Relaxed structures: P63/mcm Y5Ge3(10-10) on P-62m TaN(10-10)

2 cells of Y5Ge3(10-10) on 7 of TaN(10-10), with [1-21-3] along [1-21-9]; the film is strained by +1.8% and −4.6% in the plane and +0.9% along its normal. The learned potential PET-MAD placed the film on the substrate, for up to three pairs of terminations. DFT then relaxed up to 6 Å on each side of the interface, with the rest of the substrate held and the rest of the film rigid, and the same atoms of each slab alone.

The interface (24 Ge, 63 N, 63 Ta and 40 Y atoms), relaxed in r2SCAN+rVV10:
190
Lattice="-8.7149 5.1927 0 -2.905 -10.3855 0 0 0 40.32" pbc="T T F"
N -2.9 -8.695 6.909
Ta -10.167 -4.957 6.934
Ta -7.262 -4.957 6.934
Ta -4.357 -4.957 6.934
Ta -1.452 -4.957 6.934
N -8.71 -3.502 6.909
N -5.805 -3.502 6.909
N -2.9 -3.502 6.909
Ta -7.262 0.236 6.934
Ta -4.357 0.236 6.934
Ta -1.452 0.236 6.934
N -8.71 1.69 6.909
N -5.805 1.69 6.909
N -2.9 1.69 6.909
N -8.713 -6.151 7.861
N -5.808 -6.151 7.861
N -2.903 -6.151 7.861
N -8.713 -0.958 7.861
N -5.808 -0.958 7.861
N -2.903 -0.958 7.861
N -8.713 4.234 7.861
Ta -7.26 -7.734 8.199
Ta -4.355 -7.734 8.199
Ta -10.165 -2.541 8.199
Ta -7.26 -2.541 8.199
Ta -4.355 -2.541 8.199
Ta -1.45 -2.541 8.199
Ta -7.26 2.652 8.199
N -5.808 -8.343 9.694
N -2.903 -8.343 9.694
Ta -8.714 -5.193 9.728
Ta -5.809 -5.193 9.728
Ta -2.904 -5.193 9.728
N -8.713 -3.151 9.694
N -5.808 -3.151 9.694
N -2.903 -3.151 9.694
Ta -8.714 0 9.728
Ta -5.809 0 9.728
Ta -2.904 0 9.728
Ta 0.001 0 9.728
N -8.712 2.042 9.694
N -5.807 2.042 9.694
Ta -4.357 -7.791 11.206
Ta -10.167 -2.598 11.206
Ta -7.262 -2.598 11.206
Ta -4.357 -2.598 11.206
Ta -1.452 -2.598 11.206
Ta -7.262 2.595 11.206
Ta -4.357 2.595 11.206
N -8.715 -6.213 11.484
N -5.81 -6.213 11.484
N -2.905 -6.213 11.484
N -8.715 -1.02 11.484
N -5.81 -1.02 11.484
N -2.905 -1.02 11.484
N -8.715 4.173 11.484
N -2.905 -8.809 12.449
N -8.715 -3.616 12.449
N -5.81 -3.616 12.449
N -2.905 -3.616 12.449
N -8.715 1.577 12.449
N -5.81 1.577 12.449
N -2.905 1.577 12.449
Ta -10.167 -5.193 12.716
Ta -7.262 -5.193 12.716
Ta -4.357 -5.193 12.716
Ta -1.452 -5.193 12.716
Ta -7.262 0 12.716
Ta -4.357 0 12.716
Ta -1.452 0 12.716
Ta -5.817 -7.795 14.215
Ta -2.9 -7.791 14.214
N -8.72 -5.752 14.213
N -5.817 -5.757 14.195
N -2.896 -5.755 14.191
Ta -8.714 -2.597 14.218
Ta -5.811 -2.596 14.21
Ta -2.905 -2.594 14.208
N -8.703 -0.56 14.21
N -5.815 -0.559 14.214
N -2.909 -0.558 14.206
Ta -8.713 2.6 14.213
Ta -5.814 2.594 14.22
N -8.712 4.639 14.21
Ta -10.169 -5.18 15.722
Ta -7.268 -5.189 15.704
Ta -4.354 -5.2 15.678
Ta -10.149 0 15.694
Ta -7.261 -0.005 15.731
Ta -4.367 -0.007 15.713
Ta -1.454 0.005 15.711
N -2.895 -8.807 15.98
N -8.706 -3.611 15.983
N -5.804 -3.63 15.956
N -2.904 -3.628 15.957
N -8.712 1.584 15.97
N -5.816 1.575 15.988
N -2.918 1.563 15.977
N -5.823 -6.249 16.873
N -2.88 -6.242 16.852
N -2.926 -1.033 16.922
N -8.718 -6.178 16.985
N -8.695 -1.004 16.984
N -5.815 -1.044 16.963
N -8.718 4.209 16.953
Ta -4.36 -7.796 17.218
Ta -4.347 -2.656 17.245
Ta -7.245 -2.631 17.246
Ta -1.457 -2.602 17.226
Ta -7.27 2.624 17.227
Ta -4.376 2.605 17.241
Ta -10.139 -2.601 17.259
Ta -5.808 -5.264 18.618
Ta -2.874 -5.221 18.554
N -5.737 -3.285 18.645
Ta -3 0.133 18.575
Ta -2.885 -10.213 18.665
N -5.829 -8.264 18.723
N -2.893 -8.189 18.712
N -2.893 -3.197 18.677
Ta -8.682 0.1 18.735
Ta -5.885 0.065 18.688
N -8.749 2.116 18.667
N -5.832 2.096 18.728
Ta -8.692 -5.171 18.778
N -8.695 -3.155 18.761
Y -7.385 2.811 20.319
Y -7.056 -2.804 20.369
Y -1.745 -1.754 20.36
Y -4.35 -7.673 20.506
Y -10.119 -2.071 20.568
Y -4.404 2.021 20.692
Y -4.048 -3.963 20.777
Ge -4.501 -0.909 20.832
Ge -6.698 -5.601 21.099
Ge -11.135 -4.928 21.311
Ge -9.818 1.039 21.644
Y -7.238 -0.106 21.659
Ge -2.296 0.233 22.962
Ge -3.536 -5.853 23.063
Y -8.81 -5.376 23.093
Ge -8.324 -2.498 23.079
Ge -6.157 2.159 23.088
Y -3 -2.706 23.505
Y -8.755 3.465 23.557
Y -5.91 -4.153 23.663
Y -2.704 -8.427 24.001
Y -6.167 -7.675 24.075
Y -5.384 -0.479 24.127
Y -9.366 -0.102 24.254
Ge -7.014 -5.606 25.942
Y -3.689 -5.504 25.943
Ge -10.591 -5.278 25.943
Ge -1.204 -3.01 25.942
Y -8.104 -2.783 25.942
Ge -4.781 -2.682 25.943
Y -2.294 -0.186 25.942
Y -6.594 2.285 25.943
Y -2.639 -8.338 27.74
Y -6.251 -7.74 27.738
Y -5.543 -0.549 27.74
Y -9.156 0.049 27.738
Y -8.804 -5.444 28.41
Y -5.897 -4.143 28.417
Y -2.994 -2.848 28.41
Y -8.802 3.646 28.417
Ge -3.527 -5.834 28.831
Ge -8.268 -2.455 28.83
Ge -2.458 0.141 28.83
Ge -6.432 1.955 28.831
Ge -6.812 -6.33 30.525
Ge -10.78 -4.55 30.526
Ge -4.97 -1.953 30.526
Ge -9.717 1.459 30.525
Y -4.442 -8.044 30.751
Y -7.347 -0.255 30.751
Y -10.257 -1.543 30.904
Y -4.447 1.053 30.904
Y -4.069 -4.436 31.528
Y -7.733 -3.855 31.527
Y -1.923 -1.258 31.527
Y -6.974 3.353 31.528
Ge -3.411 -6.508 33.208
Ge -8.387 -1.787 33.212
Ge -2.577 0.809 33.212
Ge -6.316 1.281 33.208
Y -6.432 -6.922 33.409
Y -11.184 -3.963 33.414
Y -5.374 -1.367 33.414
Y -9.337 0.867 33.409

The strained slab of P63/mcm Y5Ge3(10-10) alone (24 Ge and 40 Y atoms), relaxed in r2SCAN+rVV10:
64
Lattice="-8.7149 5.1927 0 -2.905 -10.3855 0 0 0 26.88" pbc="T T F"
Y -3.838 -4.509 6.967
Y -7.58 -3.74 6.965
Y -1.773 -1.144 6.966
Y -6.745 3.28 6.966
Y -4.427 -7.982 7.428
Y -7.331 -0.194 7.429
Y -10.166 -1.686 7.595
Y -4.357 0.912 7.596
Ge -6.8 -6.315 7.772
Ge -10.794 -4.651 7.756
Ge -4.982 -2.055 7.756
Ge -9.703 1.475 7.772
Ge -3.437 -5.876 9.547
Ge -6.342 1.913 9.547
Ge -8.128 -2.424 9.552
Ge -2.318 0.173 9.552
Y -8.762 -5.403 9.939
Y -2.952 -2.806 9.94
Y -5.812 -4.216 9.966
Y -8.717 3.572 9.967
Y -2.649 -8.41 10.623
Y -6.233 -7.749 10.613
Y -5.554 -0.62 10.624
Y -9.139 0.039 10.613
Ge -6.968 -5.633 12.437
Y -3.643 -5.531 12.437
Ge -10.544 -5.305 12.438
Ge -1.158 -3.037 12.437
Y -8.058 -2.81 12.437
Ge -4.735 -2.709 12.438
Y -2.248 -0.213 12.437
Y -6.548 2.258 12.437
Y -2.592 -8.365 14.234
Y -6.204 -7.767 14.232
Y -5.497 -0.576 14.234
Y -9.109 0.022 14.232
Y -8.757 -5.471 14.904
Y -5.85 -4.17 14.911
Y -2.947 -2.874 14.904
Y -8.755 3.619 14.911
Ge -3.48 -5.861 15.325
Ge -8.221 -2.482 15.324
Ge -2.411 0.114 15.324
Ge -6.385 1.928 15.325
Ge -6.766 -6.357 17.02
Ge -10.733 -4.577 17.02
Ge -4.923 -1.98 17.02
Ge -9.671 1.432 17.02
Y -4.395 -8.071 17.245
Y -7.3 -0.282 17.245
Y -10.211 -1.57 17.398
Y -4.401 1.026 17.398
Y -4.022 -4.463 18.022
Y -7.686 -3.882 18.021
Y -1.876 -1.285 18.021
Y -6.927 3.326 18.022
Ge -3.364 -6.535 19.702
Ge -8.34 -1.814 19.706
Ge -2.53 0.782 19.706
Ge -6.269 1.254 19.702
Y -6.385 -6.949 19.904
Y -11.137 -3.99 19.909
Y -5.327 -1.394 19.909
Y -9.29 0.84 19.904

The interface (24 Ge, 63 N, 63 Ta and 40 Y atoms), relaxed in r2SCAN+rVV10:
190
Lattice="-8.7149 5.1927 0 -2.905 -10.3855 0 0 0 40.32" pbc="T T F"
N -8.71 -6.271 6.594
N -5.805 -6.271 6.594
N -2.9 -6.271 6.594
N -8.71 -1.078 6.594
N -5.805 -1.078 6.594
N -2.9 -1.078 6.594
N -8.71 4.114 6.594
Ta -7.258 -7.58 6.975
Ta -4.353 -7.58 6.975
Ta -10.162 -2.387 6.975
Ta -7.257 -2.387 6.975
Ta -4.353 -2.387 6.975
Ta -1.447 -2.387 6.975
Ta -7.257 2.806 6.975
Ta -2.904 -10.368 8.25
N -5.806 -8.344 8.339
N -2.901 -8.344 8.339
Ta -8.714 -5.175 8.25
Ta -5.809 -5.175 8.25
Ta -2.904 -5.175 8.25
N -8.711 -3.151 8.339
N -5.806 -3.151 8.339
N -2.901 -3.151 8.339
Ta -8.714 0.018 8.25
Ta -5.809 0.018 8.25
Ta -2.904 0.018 8.25
N -8.711 2.041 8.339
N -5.806 2.041 8.339
Ta -7.26 -7.785 9.842
Ta -4.356 -7.785 9.842
Ta -10.165 -2.592 9.842
Ta -7.261 -2.592 9.842
Ta -4.356 -2.592 9.842
Ta -1.451 -2.592 9.842
Ta -7.261 2.601 9.842
N -8.714 -6.189 10.044
N -5.809 -6.189 10.044
N -2.904 -6.189 10.044
N -8.714 -0.996 10.044
N -5.809 -0.996 10.044
N -2.904 -0.996 10.044
N -8.714 4.197 10.044
N -2.904 -8.801 11.071
N -8.714 -3.608 11.071
N -5.809 -3.608 11.071
N -2.904 -3.608 11.071
N -8.714 1.585 11.071
N -5.809 1.585 11.071
N -2.904 1.585 11.071
Ta -10.167 -5.19 11.312
Ta -7.262 -5.19 11.312
Ta -4.357 -5.19 11.312
Ta -1.452 -5.19 11.312
Ta -7.262 0.003 11.312
Ta -4.357 0.003 11.312
Ta -1.452 0.003 11.312
Ta -5.81 -7.789 12.825
Ta -2.905 -7.789 12.825
N -8.715 -5.75 12.825
N -5.81 -5.75 12.825
N -2.905 -5.75 12.825
Ta -8.715 -2.596 12.825
Ta -5.81 -2.596 12.825
Ta -2.905 -2.596 12.825
N -8.715 -0.557 12.825
N -5.81 -0.557 12.825
N -2.905 -0.557 12.825
Ta -8.715 2.596 12.825
Ta -5.81 2.596 12.825
N -8.715 4.636 12.825
Ta -10.164 -5.201 14.332
Ta -7.265 -5.202 14.331
Ta -4.357 -5.2 14.329
Ta -10.163 -0.009 14.333
Ta -7.265 -0.008 14.341
Ta -4.361 -0.008 14.33
Ta -1.45 -0.007 14.327
N -2.889 -8.821 14.564
N -8.71 -3.62 14.578
N -5.817 -3.627 14.563
N -2.901 -3.629 14.559
N -8.709 1.568 14.57
N -5.816 1.568 14.573
N -2.914 1.56 14.56
N -8.715 -6.192 15.605
N -5.82 -6.214 15.567
N -2.892 -6.198 15.585
N -8.711 -0.979 15.641
N -5.82 -1 15.602
N -2.906 -1.009 15.585
N -8.711 4.188 15.591
Ta -4.355 -7.807 15.75
Ta -10.148 -2.6 15.807
Ta -7.266 -2.599 15.802
Ta -4.36 -2.607 15.775
Ta -1.446 -2.608 15.785
Ta -7.259 2.586 15.803
Ta -4.373 2.579 15.803
N -5.886 -8.426 17.224
N -2.818 -8.377 17.224
N -5.833 -3.212 17.224
N -2.877 -3.196 17.213
N -8.716 2.018 17.249
N -8.726 -3.162 17.302
N -5.804 2.015 17.284
Ta -8.703 -5.215 17.442
Ta -5.821 -5.245 17.383
Ta -2.907 -5.23 17.42
Ta -2.939 -0.064 17.419
Ta -5.801 -0.036 17.442
Ta -8.712 5.17 17.415
Ta -8.721 -0.017 17.521
Ta -4.353 -7.83 18.471
Ta -4.345 -2.676 18.606
Ta -1.467 -2.562 18.697
Ta -7.254 -2.534 18.698
Ta -7.27 2.686 18.693
Ta -10.164 -2.557 18.83
Ta -4.386 2.491 18.844
N -5.772 -6.452 19.094
N -2.992 -6.387 19.153
N -8.707 -6.338 19.227
N -5.737 -1.198 19.208
N -2.982 -1.233 19.224
N -8.763 4.12 19.167
N -8.686 -1.125 19.43
Y -7.073 -5.177 20.36
Y -6.999 0.373 20.427
Y -1.817 -4.915 20.5
Y -1.7 0.053 20.498
Y -10.211 -5.161 20.599
Y -4.498 -6.991 21.043
Y -4.486 -1.643 21.277
Ge -4.105 1.579 21.507
Ge -8.527 2.647 21.57
Y -7.957 -2.474 21.696
Ge -4.968 -4.437 22.075
Ge -10.606 -2.158 22.074
Ge -8.482 -5.1 23.263
Ge -6.448 -0.594 23.327
Ge -2.5 -2.526 23.406
Y -6.155 2.43 23.429
Ge -3.67 -8.488 23.458
Y -6.136 -6.723 23.888
Y -8.929 0.817 23.879
Y -3.168 -5.459 23.961
Y -3.524 0.098 24.181
Y -8.736 4.41 24.261
Y -5.7 -3.131 24.505
Y -9.462 -2.796 24.653
Y -3.876 -8.176 26.266
Y -8.291 -5.455 26.265
Ge -4.968 -5.354 26.266
Y -2.481 -2.858 26.265
Ge -10.106 -0.489 26.265
Y -6.781 -0.387 26.266
Ge -4.296 2.107 26.265
Ge -7.873 2.435 26.266
Y -5.73 -3.221 28.063
Y -9.343 -2.623 28.061
Y -3.533 -0.027 28.061
Y -8.635 4.569 28.063
Y -6.084 -6.815 28.74
Y -3.18 -5.519 28.733
Y -8.989 0.974 28.74
Y -6.085 2.27 28.733
Ge -3.713 -8.506 29.154
Ge -8.455 -5.127 29.153
Ge -2.645 -2.531 29.153
Ge -6.618 -0.717 29.154
Ge -5.157 -4.625 30.849
Ge -9.904 -1.213 30.849
Ge -4.094 1.383 30.849
Ge -8.062 3.164 30.849
Y -7.534 -2.927 31.074
Y -1.724 -0.331 31.074
Y -10.444 -4.215 31.227
Y -4.634 -1.619 31.227
Y -4.256 -7.108 31.851
Y -7.92 -6.527 31.85
Y -2.11 -3.93 31.85
Y -7.161 0.681 31.851
Ge -3.598 -9.18 33.531
Ge -8.574 -4.459 33.535
Ge -2.764 -1.863 33.535
Ge -6.503 -1.391 33.531
Y -5.561 -4.039 33.738
Y -9.523 -1.805 33.733
Y -3.713 0.791 33.733
Y -8.466 3.75 33.738

The interface (24 Ge, 63 N, 63 Ta and 40 Y atoms), relaxed in r2SCAN+rVV10:
190
Lattice="-8.7149 5.1927 0 -2.905 -10.3855 0 0 0 40.32" pbc="T T F"
N -2.9 -8.695 6.808
Ta -10.167 -4.957 6.833
Ta -7.262 -4.957 6.833
Ta -4.357 -4.957 6.833
Ta -1.452 -4.957 6.833
N -8.71 -3.502 6.808
N -5.805 -3.502 6.808
N -2.9 -3.502 6.808
Ta -7.262 0.236 6.833
Ta -4.357 0.236 6.833
Ta -1.452 0.236 6.833
N -8.71 1.69 6.808
N -5.805 1.69 6.808
N -2.9 1.69 6.808
N -8.713 -6.151 7.759
N -5.808 -6.151 7.759
N -2.903 -6.151 7.759
N -8.713 -0.958 7.759
N -5.808 -0.958 7.759
N -2.903 -0.958 7.759
N -8.713 4.234 7.759
Ta -7.26 -7.734 8.097
Ta -4.355 -7.734 8.097
Ta -10.165 -2.541 8.097
Ta -7.26 -2.541 8.097
Ta -4.355 -2.541 8.097
Ta -1.45 -2.541 8.097
Ta -7.26 2.652 8.097
N -5.808 -8.343 9.592
N -2.903 -8.343 9.592
Ta -8.714 -5.193 9.626
Ta -5.809 -5.193 9.626
Ta -2.904 -5.193 9.626
N -8.713 -3.151 9.592
N -5.808 -3.151 9.592
N -2.903 -3.151 9.592
Ta -8.714 0 9.626
Ta -5.809 0 9.626
Ta -2.904 0 9.626
Ta 0.001 0 9.626
N -8.712 2.042 9.592
N -5.807 2.042 9.592
Ta -4.357 -7.791 11.104
Ta -10.167 -2.598 11.104
Ta -7.262 -2.598 11.104
Ta -4.357 -2.598 11.104
Ta -1.452 -2.598 11.104
Ta -7.262 2.595 11.104
Ta -4.357 2.595 11.104
N -8.715 -6.213 11.382
N -5.81 -6.213 11.382
N -2.905 -6.213 11.382
N -8.715 -1.02 11.382
N -5.81 -1.02 11.382
N -2.905 -1.02 11.382
N -8.715 4.173 11.382
N -2.905 -8.809 12.347
N -8.715 -3.616 12.347
N -5.81 -3.616 12.347
N -2.905 -3.616 12.347
N -8.715 1.577 12.347
N -5.81 1.577 12.347
N -2.905 1.577 12.347
Ta -10.167 -5.193 12.614
Ta -7.262 -5.193 12.614
Ta -4.357 -5.193 12.614
Ta -1.452 -5.193 12.614
Ta -7.262 0 12.614
Ta -4.357 0 12.614
Ta -1.452 0 12.614
Ta -5.814 -7.786 14.102
Ta -2.901 -7.782 14.103
N -8.721 -5.754 14.084
N -5.804 -5.74 14.085
N -2.895 -5.739 14.098
Ta -8.711 -2.586 14.105
Ta -5.808 -2.595 14.124
Ta -2.911 -2.597 14.123
N -8.703 -0.55 14.118
N -5.81 -0.562 14.128
N -2.915 -0.567 14.12
Ta -8.721 2.59 14.118
Ta -5.814 2.59 14.112
N -8.726 4.625 14.102
Ta -10.173 -5.192 15.576
Ta -7.261 -5.176 15.563
Ta -4.351 -5.165 15.578
Ta -10.155 0.013 15.609
Ta -4.364 -0.013 15.646
Ta -1.465 -0.004 15.612
Ta -7.256 -0.011 15.651
N -2.905 1.562 15.848
N -2.895 -8.821 15.851
N -8.704 -3.613 15.853
N -5.799 -3.597 15.902
N -2.917 -3.597 15.901
N -8.728 1.578 15.888
N -5.823 1.559 15.872
N -8.718 -6.24 16.733
N -5.815 -6.237 16.711
N -2.88 -6.232 16.754
N -8.741 4.185 16.828
N -8.696 -1.027 16.885
N -2.922 -0.989 16.936
N -5.801 -1 16.954
Ta -4.338 -7.773 17.075
Ta -10.151 -2.614 17.114
Ta -7.283 2.603 17.127
Ta -4.359 2.597 17.089
Ta -7.268 -2.635 17.169
Ta -4.36 -2.592 17.229
Ta -1.469 -2.599 17.168
Ta -8.715 -5.187 18.445
Ta -2.93 -10.235 18.5
N -5.781 -8.129 18.52
Ta -5.813 -5.279 18.471
Ta -2.887 -5.169 18.459
N -2.877 -8.255 18.598
N -8.737 -3.23 18.55
N -2.93 -3.193 18.645
Ta -8.689 0.072 18.628
Ta -2.905 0.238 18.61
N -8.716 2.099 18.642
N -5.822 2.224 18.576
N -5.822 -3.246 18.7
Ta -5.821 0.201 18.673
Ge -6.708 -2.054 20.054
Y -7.195 3.153 20.347
Y -4.426 -7.541 20.363
Y -1.518 -2.811 20.461
Ge -1.733 -5.646 20.694
Y -9.722 -3.183 20.677
Ge -1.289 -0.049 20.736
Ge -4.645 1.791 20.741
Y -4.481 -3.872 20.793
Y -7.269 -5.694 21.343
Y -4.048 -0.657 21.601
Y -7.605 -0.059 21.733
Ge -5.269 -5.573 23.342
Ge -9.24 -5.293 23.318
Y -6.611 -2.855 23.348
Ge -8.45 2.119 23.328
Y -2.167 -5.504 23.399
Ge -3.237 -2.745 23.375
Y -0.658 -0.29 23.389
Y -5.253 2.219 23.404
Y -4.777 -7.764 25.081
Y -9.791 -3.17 25.102
Y -4.052 -0.633 25.175
Y -7.66 0.018 25.177
Y -7.286 -5.481 25.815
Y -4.38 -4.181 25.821
Y -1.476 -2.885 25.815
Y -7.285 3.608 25.821
Ge -2.026 -5.888 26.253
Ge -6.736 -2.476 26.251
Ge -0.926 0.121 26.251
Ge -4.931 1.901 26.253
Ge -5.28 -6.368 27.843
Ge -9.289 -4.59 27.843
Ge -3.479 -1.994 27.843
Ge -8.185 1.421 27.843
Y -2.928 -8.077 28.275
Y -8.74 -1.584 28.279
Y -5.832 -0.288 28.275
Y -2.93 1.013 28.279
Y -8.39 -7.069 28.952
Y -2.58 -4.473 28.952
Y -6.188 -3.891 28.95
Y -0.378 -1.295 28.95
Ge -4.029 -9.588 30.743
Y -5.137 -6.725 30.721
Y -9.438 -4.241 30.721
Ge -6.934 -1.798 30.743
Y -3.628 -1.645 30.721
Ge -10.545 -1.374 30.742
Y -8.042 1.065 30.721
Ge -4.735 1.222 30.742
Y -8.377 -7.022 32.721
Y -2.567 -4.426 32.721
Y -6.212 -3.949 32.709
Y -0.403 -1.353 32.709
Y -2.924 -8.081 33.163
Y -8.743 -1.582 33.162
Y -5.829 -0.292 33.163
Y -2.933 1.015 33.162
Ge -5.328 -6.547 33.544
Ge -9.227 -4.409 33.543
Ge -3.417 -1.813 33.543
Ge -8.233 1.242 33.544

The strained slab of P63/mcm Y5Ge3(10-10) alone (24 Ge and 40 Y atoms), relaxed in r2SCAN+rVV10:
64
Lattice="-8.7149 5.1927 0 -2.905 -10.3855 0 0 0 26.88" pbc="T T F"
Ge -1.955 -5.641 6.909
Ge -6.784 -2.625 6.907
Ge -0.968 -0.026 6.908
Ge -4.857 2.149 6.908
Y -7.279 -5.429 7.389
Y -4.371 -4.134 7.357
Y -1.469 -2.832 7.39
Y -7.275 3.65 7.359
Y -4.749 -7.788 7.783
Y -9.818 -3.082 7.779
Y -4.005 -0.484 7.781
Y -7.657 -0.003 7.784
Y -2.155 -5.523 9.75
Y -6.594 -2.747 9.749
Y -0.782 -0.149 9.75
Y -5.058 2.266 9.75
Ge -5.459 -5.614 9.762
Ge -9.097 -5.25 9.762
Ge -3.287 -2.653 9.762
Ge -8.365 2.174 9.763
Y -4.73 -7.72 11.53
Y -9.825 -3.143 11.529
Y -4.016 -0.547 11.529
Y -7.635 0.069 11.53
Y -7.278 -5.433 12.207
Y -4.372 -4.133 12.214
Y -1.468 -2.837 12.207
Y -7.277 3.656 12.214
Ge -2.018 -5.84 12.646
Ge -6.728 -2.428 12.644
Ge -0.918 0.169 12.644
Ge -4.923 1.949 12.646
Ge -5.272 -6.32 14.236
Ge -9.281 -4.542 14.236
Ge -3.471 -1.946 14.236
Ge -8.177 1.469 14.236
Y -2.92 -8.029 14.668
Y -8.732 -1.536 14.672
Y -5.824 -0.24 14.668
Y -2.922 1.061 14.672
Y -8.382 -7.021 15.345
Y -2.572 -4.425 15.345
Y -6.18 -3.843 15.343
Y -0.37 -1.247 15.343
Ge -4.021 -9.54 17.136
Y -5.129 -6.677 17.114
Y -9.43 -4.193 17.114
Ge -6.926 -1.75 17.136
Y -3.62 -1.597 17.114
Ge -10.537 -1.326 17.135
Y -8.034 1.113 17.114
Ge -4.727 1.27 17.135
Y -8.369 -6.974 19.113
Y -2.559 -4.378 19.113
Y -6.204 -3.901 19.102
Y -0.395 -1.305 19.102
Y -2.916 -8.033 19.556
Y -8.735 -1.534 19.555
Y -5.822 -0.244 19.556
Y -2.925 1.063 19.555
Ge -5.32 -6.499 19.936
Ge -9.219 -4.361 19.936
Ge -3.409 -1.765 19.936
Ge -8.225 1.29 19.936
